Relaxed structures: I41md NbAs(001) on Fm-3m TaN(100)

4 cells of NbAs(001) on 5 of TaN(100), with [100] along [01-3]; the film is strained by +0.5% and +0.5% in the plane and −0.3% along its normal. The learned potential PET-MAD placed the film on the substrate, for up to three pairs of terminations. DFT then relaxed up to 6 Å on each side of the interface, with the rest of the substrate held and the rest of the film rigid, and the same atoms of each slab alone.

The interface (16 As, 30 N, 16 Nb and 30 Ta atoms), relaxed in r2SCAN+rVV10:
92
Lattice="3.1032 6.2063 0 -6.2063 3.1032 0 0 0 38.4" pbc="T T F"
N -3.381 3.003 7.589
N -0.277 3.003 7.589
N -3.381 6.106 7.589
N -0.277 6.106 7.589
N 2.826 6.106 7.589
Ta -1.831 1.448 7.95
Ta -4.934 4.551 7.95
Ta -1.831 4.551 7.95
Ta 1.272 4.551 7.95
Ta -1.831 7.654 7.95
Ta -3.341 3.025 9.876
Ta -0.238 3.025 9.876
Ta -3.341 6.128 9.876
Ta -0.238 6.128 9.876
Ta 2.865 6.128 9.876
N -1.789 1.476 10.127
N -4.892 4.58 10.127
N -1.789 4.58 10.127
N 1.314 4.58 10.127
N -1.789 7.683 10.127
N -3.404 3.011 12.13
N -0.301 3.011 12.13
N -3.404 6.114 12.13
N -0.301 6.114 12.13
N 2.802 6.114 12.13
Ta -1.844 1.462 12.341
Ta -4.947 4.565 12.341
Ta -1.844 4.565 12.341
Ta 1.259 4.565 12.341
Ta -1.844 7.668 12.341
Ta -0.031 0.164 14.32
Ta -0.023 3.245 14.323
Ta -3.107 3.262 14.334
Ta -3.145 6.328 14.337
Ta -0.013 6.314 14.322
N -1.581 7.894 14.524
N -1.603 1.675 14.717
N -4.708 4.771 14.733
N 1.514 4.765 14.734
N -1.588 4.775 14.755
N -0.012 0.083 16.565
N -3.164 3.12 16.604
N -3.253 6.327 16.596
N -0.137 6.276 16.572
Ta -1.68 7.751 16.648
N -0.08 3.186 16.767
Ta -1.578 1.58 16.906
Ta -1.665 4.682 16.93
Ta -4.711 4.769 16.93
Ta 1.394 4.81 16.919
N -1.595 7.872 18.748
Ta 2.972 6.194 18.842
Ta -3.325 3.311 18.876
Ta -2.978 6.2 18.857
Ta 0.032 6.477 18.873
Ta -0.056 3.197 19.073
N -1.657 1.737 19.238
N 1.574 4.679 19.195
N -4.761 4.758 19.299
N -1.52 4.786 19.285
Nb -2.342 2.375 21.284
Nb -5.405 4.021 21.298
Nb -0.893 5.533 21.301
Nb -3.98 7.193 21.255
As -0.047 3.222 22.205
As -3.154 4.784 22.218
As 1.504 6.331 22.232
As -1.609 7.878 22.193
Nb -0.824 1.682 24.192
Nb -3.934 3.22 24.183
Nb 0.718 4.775 24.188
Nb -2.379 6.339 24.182
As -1.605 4.008 25.147
As -4.707 5.553 25.148
As -0.05 7.107 25.152
As -3.16 8.658 25.152
Nb -0.052 3.229 27.11
Nb -3.155 4.781 27.11
Nb 1.499 6.332 27.11
Nb -1.604 7.884 27.11
As -2.381 2.453 28.075
As -5.484 4.004 28.075
As -0.829 5.556 28.075
As -3.932 7.108 28.075
Nb -1.608 4.009 30.072
Nb -4.711 5.56 30.072
Nb -0.056 7.112 30.072
Nb -3.159 8.664 30.072
As -0.834 1.682 30.991
As -3.937 3.233 30.991
As 0.718 4.785 30.991
As -2.385 6.336 30.991

The strained slab of I41md NbAs(001) alone (16 As and 16 Nb atoms), relaxed in r2SCAN+rVV10:
32
Lattice="3.1032 6.2063 0 -6.2063 3.1032 0 0 0 22.4" pbc="T T F"
Nb -2.52 2.322 6.208
Nb -0.983 5.417 6.208
Nb -5.638 3.87 6.513
Nb -4.075 6.974 6.513
As -0.255 3.125 7.028
As -3.25 4.615 7.024
As 1.288 6.225 7.021
As -1.69 7.722 7.016
Nb -0.976 1.543 9.048
Nb -4.08 3.095 9.048
Nb -2.529 6.197 9.046
Nb 0.574 4.645 9.05
As -1.753 3.87 10.025
As -4.856 5.421 10.039
As -0.202 6.973 10.023
As -3.304 8.524 10.036
Nb -0.201 3.094 11.991
Nb -3.304 4.646 11.991
Nb 1.351 6.198 11.991
Nb -1.752 7.749 11.991
As -2.529 2.318 12.957
As -5.633 3.87 12.957
As -0.978 5.421 12.957
As -4.081 6.973 12.957
Nb -1.756 3.874 14.954
Nb -4.86 5.426 14.954
Nb -0.205 6.977 14.954
Nb -3.308 8.529 14.954
As -0.982 1.547 15.873
As -4.085 3.098 15.873
As 0.569 4.65 15.873
As -2.534 6.201 15.873
